Relaxed structures: β-Al1.25In0.25Ga0.5O3/β-Ga2O3 on β-AlGaO3(010)

Each layer is strained to the substrate's lattice, and an alloy is one ordered cell. In a superlattice, the layers' middles were held while the interfaces relaxed.

A superlattice of the two layers (Al17Ga35In4O84), relaxed in r2SCAN:
140
Lattice="5.714 0 0 -2.8961 11.6772 0 0 0 21.3171" pbc="T T T"
Al 4.251 0.968 0.034
O 2.682 1.822 0.05
O 2.81 6.05 0.012
O 0.128 9.704 0.041
Ga -1.486 10.613 0.025
O 0.106 1.771 0.052
O 2.634 9.73 0.072
O 4.228 0.019 1.521
Al 1.273 1.733 1.544
O 1.447 3.673 1.491
O 4.306 3.818 1.48
Ga 0.046 4.865 1.51
Ga 2.854 7.079 1.52
O -1.232 7.858 1.571
O 1.249 7.968 1.582
Al 1.447 9.862 1.55
O -1.463 11.571 1.579
Al 4.248 0.952 3.026
O 0.118 1.725 3.034
O 2.664 1.801 3.036
In 2.932 3.952 3.01
O 0.076 5.931 3.008
O 2.816 6.046 3.032
Al -0.057 7.804 3.035
O 0.085 9.714 3.025
O 2.633 9.805 3.035
Al -1.494 10.585 3.035
O 4.215 0.022 4.526
Al 1.26 1.686 4.526
O 1.418 3.664 4.526
O 4.316 3.835 4.526
Ga 0.044 4.903 4.526
Ga 2.87 7.097 4.526
O -1.204 7.867 4.526
O 1.249 7.992 4.526
Al 1.457 9.878 4.526
O -1.464 11.509 4.526
Al 4.245 0.943 6.034
O 0.127 1.692 6.034
O 2.661 1.79 6.034
In 2.922 3.949 6.034
O 0.084 5.952 6.034
O 2.822 6.06 6.034
Al -0.063 7.82 6.034
O 0.084 9.713 6.034
O 2.631 9.806 6.034
Al -1.495 10.594 6.034
O 4.212 0.01 7.533
Al 1.275 1.708 7.52
Ga 0.054 4.896 7.546
Ga 2.869 7.089 7.545
O -1.203 7.857 7.541
O 1.244 7.979 7.537
Al 1.456 9.865 7.536
O -1.465 11.519 7.54
O 1.439 3.675 7.56
O 4.309 3.85 7.56
Al 4.247 0.945 9.024
O 0.091 1.768 8.995
O 2.685 1.822 9
O 2.797 6.041 9.036
O 2.63 9.804 9.032
Al -1.494 10.58 9.031
In 2.955 3.96 9.108
O 0.045 5.905 9.084
Al -0.072 7.784 9.051
O 0.077 9.693 9.055
O 4.227 0.007 10.52
Ga 1.265 1.776 10.541
O -1.258 7.826 10.521
O 1.254 7.949 10.508
Al 1.454 9.843 10.529
O -1.451 11.548 10.507
Ga 0.009 4.865 10.61
Ga 2.839 7.002 10.588
O 1.497 3.774 10.671
O 4.219 3.867 10.753
O 2.625 9.742 12.021
Ga 4.246 0.997 12.073
O 0.134 1.85 12.097
O 2.689 1.979 12.101
O 0.047 5.862 12.136
O 2.807 5.913 12.079
Ga -0.124 7.756 12.094
O 0.125 9.694 12.05
Ga -1.488 10.606 12.073
Ga 2.924 3.963 12.156
O 4.238 0.034 13.638
Ga 1.314 1.834 13.623
O 1.551 3.819 13.637
Ga -0.013 4.803 13.634
Ga 2.829 6.894 13.634
O -1.315 7.817 13.63
O 1.259 7.869 13.63
Ga 1.503 9.819 13.621
O -1.443 11.601 13.619
O 4.126 3.903 13.659
Ga 4.277 1.046 15.17
O 0.141 1.947 15.17
O 2.704 2.012 15.17
Ga 2.944 3.973 15.17
O 0.016 5.795 15.17
O 2.802 5.882 15.17
Ga -0.126 7.704 15.17
O 0.113 9.665 15.17
O 2.677 9.73 15.17
Ga -1.459 10.631 15.17
O 4.25 0.043 16.707
Ga 1.322 1.865 16.707
O 1.561 3.827 16.707
O 4.125 3.892 16.707
Ga -0.011 4.793 16.707
Ga 2.829 6.885 16.707
O -1.307 7.785 16.707
O 1.256 7.85 16.707
Ga 1.496 9.812 16.707
O -1.432 11.634 16.707
O 0.14 1.888 18.239
O 2.689 1.987 18.239
Ga 2.928 3.956 18.195
O 0.039 5.841 18.21
Ga -0.117 7.741 18.232
O 0.121 9.687 18.232
Ga -1.468 10.621 18.23
Ga 4.257 1.028 18.259
O 2.807 5.892 18.259
O 2.667 9.725 18.254
O 4.21 3.846 19.608
O 1.505 3.771 19.685
Ga 0.004 4.833 19.724
O 4.246 0.067 19.832
Ga 1.264 1.791 19.804
Ga 2.837 6.97 19.75
O -1.292 7.85 19.772
O 1.248 7.895 19.776
Ga 1.495 9.848 19.803
O -1.45 11.576 19.782
In 2.951 3.961 21.252
O 0.04 5.833 21.27
Ga -0.108 7.755 21.312
